Relaxed structures from a DFT study of H on O's site in a stack of amorphous SiO2 between TaN(001) electrodes with 4.0 more O per nm²

They can include metastable forms and reference structures, such as a clean host or a free molecule. Learned potentials proposed many of the starting structures, and made any amorphous part.

A periodic cell (HN65O103Si47Ta65), relaxed in r2SCAN:
281
Lattice="11.2093 0 0 0 11.2093 0 0.1542 0.5646 28.8184" pbc="T T T"
N 8.597 2.352 0.046
Ta 10.744 2.904 0.017
N 1.694 3.242 0.044
Ta 9.884 7.294 0.029
N 0.871 7.594 0.023
N 11.205 0.728 0.055
N 5.998 4.183 0.057
N 10.258 5.057 0.135
N 3.35 5.949 0.082
N 7.687 6.817 0.091
Ta 7.184 8.941 0.093
Ta 9.083 0.204 0.222
Ta 2.219 1.046 0.189
N 8.146 4.702 1.616
Ta 5.176 8.59 2.019
Ta 4.154 1.688 2.134
N 6.406 2.004 2.095
N 4.012 3.902 2.078
N 1.102 5.285 2.074
N 5.497 6.364 2.114
Ta 9.535 9.484 2.128
Ta 2.594 10.255 2.055
N 10.807 2.857 2.18
Ta 1.876 3.252 2.219
Ta 3.222 5.943 2.223
N 9.895 7.259 2.196
Ta 0.946 7.487 2.244
N 3.026 8.102 2.184
Ta 6.77 10.918 2.171
N 8.821 0.443 2.285
Ta 11.034 0.605 2.254
N 1.968 1.11 2.338
Ta 8.55 2.64 2.275
Ta 6.165 4.226 2.281
Ta 10.15 5.011 2.295
Ta 7.729 6.661 2.314
N 7.417 8.824 2.255
N 0.522 9.705 2.262
N 4.66 10.756 2.29
Ta 1.304 5.582 4.239
N 5.028 8.405 4.245
N 4.424 1.524 4.316
Ta 6.472 2.204 4.269
Ta 10.598 2.923 4.284
Ta 3.781 3.66 4.258
Ta 5.701 6.338 4.273
Ta 9.831 7.028 4.319
N 2.549 10.239 4.32
N 6.905 11.191 4.335
Ta 9.132 0.219 4.446
N 0.075 0.886 4.391
N 1.57 3.392 4.425
Ta 8.146 4.623 4.387
N 3.528 5.854 4.424
N 0.689 7.732 4.412
N 9.386 9.225 4.35
N 8.565 2.394 4.521
Ta 2.897 7.993 4.542
Ta 7.174 8.961 4.482
Ta 0.303 9.897 4.493
Ta 4.759 10.55 4.51
Ta 2.242 1.277 4.562
N 5.931 4.242 4.574
N 10.365 4.995 4.632
N 7.747 6.807 4.612
Ta 4.119 1.675 6.519
N 6.343 1.958 6.498
N 1.256 5.357 6.539
Ta 5.289 8.626 6.497
Ta 2.478 10.136 6.541
Ta 6.801 10.951 6.53
N 8.879 0.437 6.56
Ta 11.078 0.583 6.555
Ta 1.816 3.195 6.602
N 3.853 3.86 6.568
N 8.171 4.593 6.564
Ta 3.288 6.026 6.603
N 9.992 7.222 6.588
Ta 1.005 7.564 6.581
Ta 9.444 9.48 6.572
N 1.992 1.023 6.717
N 10.762 2.807 6.705
N 5.58 6.382 6.685
N 3.176 8.143 6.713
N 7.441 8.767 6.662
N 0.372 9.64 6.705
N 4.6 10.742 6.674
Ta 8.507 2.545 6.775
Ta 5.963 4.19 6.817
Ta 10.37 4.991 6.858
Ta 7.859 6.65 6.852
Ta 6.489 2.2 8.648
N 11.161 0.668 8.743
N 4.266 1.645 8.657
Ta 1.097 5.341 8.712
N 3.369 5.888 8.715
N 5.132 8.509 8.682
N 9.454 9.258 8.749
N 2.548 10.246 8.731
N 6.814 11.173 8.704
Ta 8.979 11.368 8.749
N 1.758 3.294 8.828
Ta 8.186 4.606 8.788
Ta 9.795 7.134 8.763
N 0.818 7.522 8.796
Ta 2.867 8.109 8.846
Ta 4.789 10.601 8.802
Ta 2.094 1.228 8.879
N 8.658 2.419 8.945
Ta 4.062 3.818 8.914
Ta 7.25 8.988 8.859
Ta 0.452 9.719 8.884
Ta 10.744 2.917 9.022
Ta 5.597 6.335 8.959
N 7.664 6.803 9.046
N 6.145 4.283 9.109
N 10.237 5.035 9.195
O 8.777 11.29 10.631
O 3.122 8.254 10.727
O 7.081 9.011 10.749
O 4.604 10.834 10.709
O 2.414 1.085 10.763
O 5.176 6.647 10.847
O 0.216 9.511 10.787
O 4.154 3.708 10.86
O 11.025 2.464 10.972
O 9.533 7.641 11.38
H 1.475 5.581 11.521
Si 3.622 0.493 11.665
O 6.718 3.135 11.707
O 9.131 3.833 11.729
Si 4.215 7.613 11.738
Si 5.102 3.124 12.024
Si 10.518 8.905 11.956
O 7.567 5.703 12.166
Si 8.604 11.17 12.207
Si 10.074 2.614 12.26
Si 6.655 9.168 12.297
O 4.53 1.648 12.364
Si 7.764 4.123 12.542
O 5.113 8.731 12.52
Si 8.521 6.949 12.559
O 9.069 1.401 12.725
O 9.638 10.024 12.697
O 7.118 10.685 12.704
O 3.291 6.842 12.824
O 2.924 10.777 12.802
Si 2.087 5.761 12.873
O 7.571 8.112 13.133
O 0.182 8.265 13.148
O 5.253 4.075 13.326
O 2.759 4.416 13.431
O 9.563 6.447 13.684
O 10.563 3.018 13.782
O 0.967 6.017 13.999
O 8.119 3.876 14.126
Si 10.986 7.064 14.165
Si 2.495 10.815 14.331
Si 4.075 4.437 14.358
O 1.048 0.334 14.761
Si 9.394 3.171 14.931
O 4.613 5.723 15.185
O 2.02 9.438 15.151
O 3.688 11.48 15.222
O 3.803 3.248 15.398
O 8.764 1.829 15.637
O 10.829 7.442 15.702
O 6.196 2.248 15.881
Si 0.985 10.441 16.006
O 10.065 3.965 16.201
Si 4.861 2.858 16.546
O 10.768 9.876 16.506
Si 7.484 1.574 16.589
Si 4.891 5.743 16.797
O 8.548 8.149 16.844
Si 10.166 8.367 16.836
O 7.128 11.209 16.812
Si 3.539 11.501 16.853
O 6.095 6.799 17.102
O 1.971 11.094 17.172
O 5.302 4.236 17.296
O 4.077 1.735 17.403
O 3.415 6.005 17.424
O 4.573 10.437 17.485
Si 10.814 3.663 17.622
O 1.031 4.493 17.667
O 10.981 2.025 17.8
Si 7.257 7.737 17.783
Si 6.119 10.587 17.949
O 7.636 2.253 18.08
O 10.768 7.939 18.246
O 6.589 9.101 18.291
Si 2.28 5.323 18.363
O 9.908 4.147 18.893
O 1.976 1.897 19.033
Si 0.494 1.298 19.078
O 7.828 6.985 19.083
O 6.214 0.383 19.218
O 1.69 6.599 19.151
O 3.078 4.276 19.319
O 0.518 10.909 19.382
Si 7.21 1.639 19.527
Si 0.319 7.349 19.534
Si 2.767 2.86 20.034
O 8.558 1.08 20.227
O 10.594 6.26 20.217
Si 9.816 4.874 20.344
O 11.02 1.862 20.427
O 4.044 1.956 20.396
O 0.596 8.557 20.543
O 6.437 2.666 20.553
Si 7.902 6.795 20.685
O 8.299 5.233 20.83
Si 0.487 10.131 20.828
O 7.74 10.049 21.134
O 1.844 3.21 21.331
Si 8.824 11.228 21.417
Si 5.209 2.073 21.493
O 6.622 7.551 21.45
O 8.951 7.773 21.526
O 10.294 10.569 21.519
Si 0.293 2.829 21.603
O 10.503 4.079 21.562
O 1.749 10.415 21.831
Si 7.686 8.702 22.017
O 5.983 0.858 22.253
O 4.313 2.647 22.758
O 8.52 0.728 22.854
O 0.153 2.047 22.988
Si 2.289 10.272 23.366
Si 7.065 1.058 23.462
O 7.638 9.256 23.526
O 3.534 11.334 23.535
O 2.817 8.818 23.889
Si 3.72 1.7 23.975
O 7.062 2.558 24.089
O 0.979 10.535 24.271
Si 0.712 2.274 24.475
O 2.272 1.95 24.599
O 0.789 3.86 24.747
O 6.59 11.321 24.665
O 8.569 7.556 24.925
O 5.736 4.616 25.02
O 3.948 6.654 24.964
O 5.12 9.075 25.009
Si 8.38 9.152 24.97
Si 3.719 8.264 25.13
O 9.675 10.115 25.057
O 4.72 2.087 25.184
O 10.458 5.77 25.161
Si 6.041 3.035 25.271
O 11.017 1.291 25.416
Si 11.095 10.855 25.399
Si 5.944 10.272 25.694
Si 0.272 4.795 25.929
Si 4.816 5.634 25.893
Si 9.348 6.614 25.939
O 7.362 9.549 26.251
O 3.114 8.54 26.633
O 8.396 5.546 26.694
O 6.657 2.774 26.757
O 1.259 5.719 26.832
O 0.378 10.379 26.846
O 5.087 11.035 26.794
O 10.8 3.716 26.949
O 3.977 4.621 26.86
O 5.68 6.627 26.857
O 10.042 7.654 26.959
Ta 8.252 4.916 28.483
Ta 3.182 8.707 28.548
N 5.294 8.961 28.573
N 2.663 10.733 28.631
N 4.458 2.108 28.71
Ta 6.526 2.584 28.671
Ta 1.384 6.013 28.745
Ta 5.799 6.934 28.745
N 9.478 9.912 28.714
Ta 4.88 11.088 28.747
Ta 3.946 4.277 28.762
Ta 0.451 10.278 28.772
N 7.032 11.704 28.784

A periodic cell (HN65O103Si47Ta65), relaxed in r2SCAN:
281
Lattice="11.2093 0 0 0 11.2093 0 0.1542 0.5646 28.8184" pbc="T T T"
N 8.596 2.352 0.043
Ta 10.743 2.905 0.011
N 1.693 3.24 0.038
Ta 9.881 7.295 0.024
N 0.869 7.593 0.018
N 11.203 0.728 0.051
N 5.997 4.185 0.053
N 10.255 5.057 0.128
N 3.347 5.951 0.078
N 7.685 6.818 0.087
Ta 7.179 8.941 0.089
Ta 9.08 0.203 0.22
Ta 2.217 1.045 0.184
N 8.145 4.702 1.611
Ta 5.173 8.59 2.014
Ta 4.152 1.689 2.131
N 6.404 2.006 2.093
N 4.01 3.903 2.072
N 1.1 5.285 2.066
N 5.494 6.365 2.11
Ta 9.532 9.485 2.124
Ta 2.593 10.255 2.05
Ta 11.032 0.606 2.25
N 10.805 2.858 2.175
Ta 1.874 3.253 2.214
Ta 3.219 5.943 2.219
N 9.892 7.26 2.191
Ta 0.943 7.486 2.239
N 3.023 8.102 2.177
Ta 6.77 10.921 2.167
N 8.82 0.444 2.286
N 1.966 1.111 2.333
Ta 8.549 2.64 2.272
Ta 6.164 4.228 2.276
Ta 10.148 5.012 2.289
Ta 7.726 6.662 2.31
N 7.414 8.825 2.252
N 0.519 9.704 2.255
N 4.66 10.757 2.287
Ta 1.3 5.582 4.234
N 5.026 8.405 4.239
N 4.421 1.525 4.313
Ta 6.47 2.205 4.266
Ta 10.597 2.922 4.279
Ta 3.778 3.661 4.252
Ta 5.699 6.338 4.269
Ta 9.829 7.028 4.314
N 9.383 9.225 4.345
N 2.544 10.24 4.315
N 6.902 11.192 4.333
N 0.073 0.885 4.388
N 1.568 3.392 4.421
Ta 8.144 4.623 4.384
N 3.525 5.855 4.421
N 0.687 7.733 4.408
Ta 9.129 0.221 4.45
N 8.563 2.395 4.519
Ta 2.894 7.993 4.537
Ta 7.171 8.962 4.479
Ta 0.298 9.898 4.484
Ta 4.754 10.55 4.506
Ta 2.239 1.278 4.557
N 5.928 4.243 4.569
N 10.362 4.994 4.628
N 7.745 6.808 4.607
Ta 4.115 1.676 6.516
N 6.338 1.959 6.494
N 1.253 5.358 6.535
Ta 5.286 8.627 6.49
Ta 2.48 10.139 6.538
Ta 6.799 10.951 6.528
N 8.873 0.438 6.564
Ta 11.071 0.586 6.554
Ta 1.813 3.196 6.599
N 3.85 3.861 6.562
N 8.168 4.596 6.56
Ta 3.284 6.028 6.599
N 9.989 7.225 6.583
Ta 1.002 7.568 6.578
Ta 9.442 9.481 6.566
N 1.987 1.024 6.712
N 10.758 2.81 6.706
N 5.576 6.383 6.68
N 3.174 8.144 6.707
N 7.439 8.77 6.66
N 0.371 9.646 6.699
N 4.6 10.745 6.671
Ta 8.502 2.546 6.773
Ta 5.96 4.19 6.813
Ta 7.855 6.653 6.848
Ta 10.368 4.993 6.854
Ta 6.487 2.2 8.645
N 11.158 0.669 8.742
N 4.262 1.645 8.653
Ta 1.095 5.345 8.709
N 3.367 5.889 8.711
N 5.129 8.512 8.676
N 9.452 9.262 8.744
N 2.545 10.248 8.728
N 6.809 11.173 8.7
Ta 8.978 11.372 8.748
N 1.755 3.297 8.826
Ta 8.182 4.608 8.784
Ta 9.792 7.134 8.758
N 0.813 7.523 8.796
Ta 2.865 8.109 8.84
Ta 4.782 10.601 8.8
Ta 2.091 1.231 8.875
N 8.656 2.423 8.942
Ta 4.058 3.818 8.909
Ta 7.249 8.989 8.857
Ta 0.452 9.716 8.883
Ta 10.742 2.918 9.024
Ta 5.596 6.339 8.954
N 7.663 6.805 9.045
N 6.14 4.285 9.104
N 10.234 5.035 9.191
O 8.77 11.297 10.63
O 3.119 8.257 10.721
O 7.075 9.014 10.747
O 4.599 10.834 10.706
O 2.41 1.086 10.759
O 5.174 6.65 10.841
O 0.21 9.507 10.787
O 4.153 3.708 10.855
O 11.02 2.469 10.973
O 9.527 7.643 11.389
H 1.488 5.564 11.488
Si 3.616 0.494 11.663
O 6.717 3.136 11.705
O 9.128 3.84 11.732
Si 4.21 7.615 11.731
Si 5.101 3.122 12.019
Si 10.512 8.907 11.96
O 7.56 5.707 12.171
Si 8.597 11.176 12.206
Si 10.069 2.619 12.263
Si 6.646 9.173 12.294
O 4.528 1.648 12.359
Si 7.76 4.127 12.544
O 5.103 8.735 12.515
Si 8.51 6.956 12.566
O 9.063 1.406 12.724
O 9.63 10.029 12.695
O 7.11 10.691 12.7
Si 2.085 5.747 12.847
O 3.285 6.833 12.81
O 2.915 10.779 12.799
O 7.558 8.118 13.134
O 0.171 8.274 13.161
O 5.251 4.075 13.32
O 2.755 4.409 13.421
O 9.545 6.461 13.702
O 10.56 3.022 13.785
O 0.944 5.997 13.953
O 8.116 3.881 14.128
Si 10.982 7.058 14.162
Si 4.071 4.436 14.35
Si 2.493 10.808 14.33
O 1.039 0.307 14.769
Si 9.392 3.18 14.935
O 4.61 5.725 15.172
O 2.04 9.424 15.152
O 3.683 11.486 15.214
O 3.8 3.25 15.391
O 8.765 1.84 15.643
O 10.858 7.411 15.71
O 6.193 2.244 15.874
Si 0.999 10.414 16.016
O 10.06 3.977 16.206
Si 4.859 2.86 16.539
O 10.794 9.834 16.532
Si 7.482 1.582 16.59
Si 4.891 5.746 16.782
O 8.556 8.127 16.824
Si 10.176 8.327 16.842
O 7.142 11.215 16.811
Si 3.545 11.5 16.846
O 6.095 6.801 17.085
O 1.983 11.08 17.174
O 5.303 4.24 17.283
O 4.077 1.736 17.399
O 3.416 6.01 17.41
O 4.587 10.437 17.467
Si 10.814 3.675 17.626
O 1.033 4.499 17.661
O 10.974 2.034 17.8
Si 7.261 7.731 17.765
Si 6.129 10.588 17.94
O 7.62 2.265 18.081
O 10.733 7.87 18.263
O 6.602 9.101 18.274
Si 2.285 5.327 18.353
O 9.921 4.163 18.906
O 1.971 1.901 19.023
Si 0.49 1.299 19.071
O 1.702 6.604 19.146
O 7.824 6.977 19.069
O 6.211 0.382 19.212
O 3.091 4.276 19.299
O 0.513 10.909 19.369
Si 7.195 1.646 19.526
Si 0.322 7.328 19.55
Si 2.76 2.869 20.022
O 8.548 1.094 20.223
O 10.652 6.227 20.29
O 11.022 1.851 20.427
O 4.024 1.956 20.406
Si 9.823 4.865 20.37
O 0.59 8.561 20.53
O 6.416 2.666 20.554
Si 7.899 6.801 20.671
O 8.303 5.244 20.83
Si 0.48 10.133 20.817
O 7.728 10.062 21.127
O 1.825 3.247 21.303
O 6.622 7.555 21.441
Si 8.817 11.236 21.408
Si 5.191 2.078 21.502
O 8.95 7.788 21.495
O 10.284 10.57 21.505
Si 0.292 2.817 21.604
O 10.458 4.033 21.592
O 1.739 10.414 21.823
Si 7.685 8.71 22.002
O 5.97 0.867 22.263
O 8.516 0.735 22.846
O 4.292 2.653 22.766
O 0.213 2.009 22.979
Si 2.277 10.275 23.359
Si 7.064 1.064 23.462
O 7.639 9.254 23.514
O 3.51 11.35 23.534
O 2.812 8.824 23.883
Si 3.712 1.707 23.992
O 7.068 2.564 24.088
O 0.968 10.535 24.266
Si 0.719 2.265 24.481
O 2.281 1.96 24.662
O 0.763 3.858 24.723
O 6.599 11.322 24.664
O 8.562 7.553 24.919
O 5.735 4.619 25.016
O 3.948 6.659 24.958
O 5.115 9.084 24.997
Si 8.374 9.149 24.962
Si 3.716 8.269 25.122
O 9.667 10.112 25.053
O 4.733 2.083 25.184
O 10.455 5.775 25.156
Si 6.047 3.041 25.27
O 11.005 1.29 25.411
Si 11.085 10.854 25.395
Si 5.942 10.275 25.69
Si 0.267 4.791 25.917
Si 4.815 5.638 25.888
Si 9.344 6.614 25.934
O 7.356 9.543 26.245
O 3.111 8.543 26.626
O 8.394 5.545 26.69
O 6.662 2.781 26.756
O 1.258 5.712 26.821
O 0.372 10.379 26.841
O 5.085 11.037 26.79
O 10.802 3.712 26.942
O 3.976 4.625 26.854
O 5.679 6.63 26.853
O 10.036 7.656 26.953
Ta 8.251 4.915 28.478
Ta 3.18 8.708 28.541
N 5.29 8.962 28.567
N 2.659 10.733 28.626
N 4.457 2.11 28.706
Ta 6.525 2.584 28.669
Ta 1.381 6.009 28.735
Ta 5.797 6.935 28.741
N 9.475 9.912 28.711
Ta 4.878 11.09 28.743
Ta 3.944 4.278 28.757
Ta 0.448 10.279 28.767
N 7.029 11.705 28.779

A periodic cell (HN65O103Si47Ta65), relaxed in r2SCAN:
281
Lattice="11.2093 0 0 0 11.2093 0 0.1542 0.5646 28.8184" pbc="T T T"
N 11.208 0.716 0.043
Ta 10.753 2.901 0.023
N 1.698 3.217 0.042
Ta 9.89 7.275 0.049
N 0.873 7.576 0.039
N 8.599 2.341 0.052
N 6 4.171 0.068
N 10.264 5.047 0.141
N 3.356 5.941 0.091
N 7.691 6.806 0.11
Ta 7.185 8.939 0.123
Ta 9.091 0.199 0.235
Ta 2.194 1.006 0.192
N 8.165 4.678 1.619
N 6.405 1.992 2.09
N 4.025 3.893 2.094
N 1.102 5.28 2.068
N 5.508 6.345 2.139
Ta 5.198 8.569 2.06
Ta 2.602 10.211 2.055
Ta 4.153 1.692 2.155
N 10.811 2.846 2.188
Ta 1.873 3.249 2.218
Ta 3.224 5.915 2.233
N 9.899 7.245 2.22
N 3.036 8.068 2.196
Ta 9.542 9.477 2.155
Ta 6.77 10.912 2.168
N 8.827 0.426 2.301
Ta 11.045 0.594 2.252
N 1.982 1.083 2.339
Ta 8.552 2.618 2.289
Ta 6.184 4.218 2.29
Ta 10.162 4.997 2.308
Ta 7.745 6.635 2.322
Ta 0.942 7.477 2.268
N 7.434 8.805 2.284
N 0.518 9.684 2.283
N 4.659 10.747 2.282
N 4.44 1.499 4.311
Ta 6.494 2.193 4.269
Ta 10.607 2.926 4.288
Ta 3.769 3.624 4.257
Ta 1.311 5.546 4.272
Ta 5.709 6.307 4.302
Ta 9.833 7.02 4.338
N 5.031 8.367 4.254
N 2.565 10.165 4.327
N 6.914 11.2 4.331
N 0.055 0.877 4.407
N 1.569 3.355 4.449
Ta 8.168 4.614 4.413
N 3.533 5.817 4.438
N 0.692 7.704 4.438
N 9.395 9.213 4.374
Ta 9.122 0.199 4.481
Ta 7.178 8.969 4.497
Ta 0.314 9.882 4.525
Ta 4.78 10.522 4.492
Ta 2.239 1.226 4.567
N 8.581 2.394 4.553
N 5.925 4.22 4.565
N 7.747 6.812 4.606
Ta 2.893 7.928 4.564
N 10.366 4.99 4.658
Ta 4.12 1.588 6.491
N 6.323 1.949 6.485
N 3.847 3.8 6.535
Ta 5.271 8.602 6.492
Ta 2.471 10.364 6.547
Ta 6.828 10.946 6.53
N 8.896 0.451 6.592
Ta 11.077 0.577 6.584
N 8.078 4.61 6.576
N 1.232 5.381 6.565
Ta 3.32 5.988 6.643
N 9.959 7.213 6.643
Ta 1.02 7.475 6.589
Ta 9.482 9.469 6.598
N 1.931 1.205 6.749
N 10.744 2.814 6.745
Ta 1.801 3.316 6.683
N 5.562 6.371 6.686
N 3.1 8.225 6.671
N 7.443 8.79 6.697
N 0.445 9.615 6.734
N 4.644 10.702 6.667
Ta 8.46 2.558 6.817
Ta 5.9 4.165 6.817
Ta 10.287 4.976 6.916
Ta 7.795 6.663 6.85
N 4.294 1.611 8.64
Ta 6.514 2.248 8.661
N 0.885 7.552 8.745
N 5.187 8.525 8.671
N 2.537 10.234 8.712
N 6.831 11.139 8.693
Ta 9.015 0.202 8.778
N 11.2 0.688 8.793
N 1.744 3.325 8.839
Ta 3.912 3.814 8.837
Ta 8.411 4.62 8.85
Ta 9.873 7.101 8.796
Ta 2.982 8.04 8.79
N 9.46 9.252 8.775
Ta 4.794 10.615 8.821
Ta 2.209 1.176 8.913
N 3.277 5.893 8.858
Ta 7.308 8.953 8.897
Ta 0.362 9.821 8.893
N 8.693 2.426 8.973
Ta 10.81 2.865 9.014
N 6.198 4.318 9.015
Ta 5.602 6.312 8.984
N 7.708 6.786 9.041
N 10.551 5.028 9.193
Ta 1.235 5.649 9.731
O 3.195 8.339 10.674
O 4.652 10.86 10.719
O 8.792 11.281 10.65
O 2.452 1.095 10.798
O 4.194 3.585 10.756
O 7.095 8.996 10.776
O 0.233 9.498 10.792
H 0.459 6.726 10.855
O 5.188 6.664 10.863
O 11.029 2.437 10.984
O 1.875 5.072 11.449
O 9.502 7.698 11.413
Si 3.658 0.483 11.696
O 9.113 3.842 11.665
Si 4.22 7.661 11.726
O 6.69 3.158 11.771
Si 5.065 3.122 12.011
Si 10.553 8.898 11.987
O 7.571 5.738 12.129
Si 10.062 2.63 12.246
Si 8.639 11.171 12.233
Si 6.677 9.168 12.331
O 4.529 1.644 12.425
Si 7.765 4.165 12.513
O 5.131 8.754 12.534
Si 8.527 6.968 12.575
O 9.056 1.426 12.724
O 9.699 10.051 12.721
O 7.155 10.681 12.725
O 3.234 6.938 12.78
O 2.947 10.707 12.768
Si 2.291 5.616 12.951
O 5.032 4.187 13.212
O 7.578 8.115 13.185
O 0.199 8.234 13.179
O 9.578 6.406 13.661
O 10.533 3.061 13.766
O 0.967 5.859 13.852
O 8.109 3.945 14.095
Si 11.04 6.956 14.113
Si 3.908 4.667 14.271
Si 2.494 10.743 14.289
O 1.014 11.424 14.674
Si 9.364 3.226 14.916
O 4.653 5.833 15.147
O 2.074 9.379 15.152
O 3.651 11.486 15.161
O 3.653 3.411 15.275
O 8.685 1.907 15.61
O 10.906 7.298 15.672
O 6.095 2.327 15.758
Si 0.983 10.364 15.957
O 10.051 4.002 16.186
Si 4.737 2.94 16.39
Si 7.368 1.663 16.515
O 10.79 9.752 16.457
O 7.022 11.296 16.717
Si 4.871 5.79 16.757
O 8.576 8.064 16.768
Si 10.2 8.238 16.777
Si 3.484 11.536 16.789
O 6.093 6.801 17.118
O 1.921 11.107 17.108
O 5.224 4.259 17.209
O 3.977 1.807 17.262
O 3.386 6.045 17.38
O 4.515 10.492 17.461
Si 10.798 3.694 17.608
O 1.017 4.518 17.654
Si 7.271 7.754 17.73
O 10.954 2.054 17.776
Si 6.075 10.629 17.874
O 7.522 2.31 18.023
O 6.611 9.152 18.148
O 10.757 7.814 18.209
Si 2.281 5.339 18.34
O 9.893 4.18 18.881
Si 0.473 1.309 19.041
O 1.955 1.907 18.992
O 7.841 7.071 19.068
O 6.181 0.391 19.168
O 1.707 6.592 19.176
O 3.094 4.276 19.266
O 0.508 10.92 19.344
Si 7.149 1.667 19.475
Si 0.316 7.32 19.532
Si 2.742 2.876 19.992
O 8.508 1.111 20.169
Si 9.795 4.879 20.347
O 10.631 6.237 20.281
O 3.994 1.95 20.389
O 11 1.858 20.397
O 6.382 2.674 20.526
O 0.555 8.574 20.49
Si 7.892 6.836 20.661
O 8.274 5.271 20.794
Si 0.455 10.143 20.792
O 7.703 10.078 21.115
O 1.796 3.264 21.264
O 6.612 7.58 21.435
Si 8.787 11.264 21.365
Si 5.166 2.083 21.48
O 8.942 7.807 21.505
O 10.256 10.596 21.462
Si 0.266 2.827 21.575
O 10.42 4.033 21.566
O 1.707 10.401 21.819
Si 7.675 8.731 22
O 5.948 0.879 22.249
O 4.271 2.662 22.746
O 8.493 0.76 22.808
O 0.192 2.024 22.955
Si 2.264 10.27 23.35
Si 7.045 1.072 23.445
O 7.637 9.266 23.514
O 3.494 11.349 23.512
O 2.807 8.823 23.887
Si 3.697 1.709 23.968
O 7.053 2.567 24.086
O 0.966 10.531 24.271
Si 0.701 2.268 24.457
O 2.264 1.968 24.627
O 6.582 11.328 24.649
O 0.738 3.857 24.719
O 8.557 7.56 24.933
O 5.728 4.618 25.028
O 3.948 6.662 24.974
O 5.106 9.091 25.008
Si 8.37 9.156 24.962
Si 3.71 8.273 25.13
O 9.665 10.115 25.051
O 4.714 2.082 25.167
O 10.448 5.781 25.171
Si 6.03 3.035 25.269
O 10.998 1.29 25.397
Si 11.082 10.855 25.396
Si 5.94 10.285 25.691
Si 0.252 4.783 25.921
Si 4.813 5.637 25.902
Si 9.338 6.621 25.951
O 7.355 9.557 26.24
O 3.108 8.537 26.64
O 8.391 5.546 26.704
O 6.638 2.765 26.758
O 1.257 5.695 26.824
O 0.362 10.38 26.848
O 5.091 11.035 26.805
O 3.978 4.622 26.871
O 5.68 6.628 26.87
O 10.794 3.706 26.952
O 10.033 7.656 26.975
Ta 8.245 4.903 28.487
Ta 3.163 8.694 28.557
N 5.279 8.957 28.613
N 2.66 10.721 28.608
N 4.439 2.102 28.727
Ta 6.523 2.562 28.672
Ta 1.391 5.981 28.732
N 9.493 9.899 28.748
Ta 3.941 4.28 28.777
Ta 5.801 6.926 28.757
Ta 0.468 10.276 28.772
Ta 4.87 11.091 28.757
N 7.034 11.693 28.785
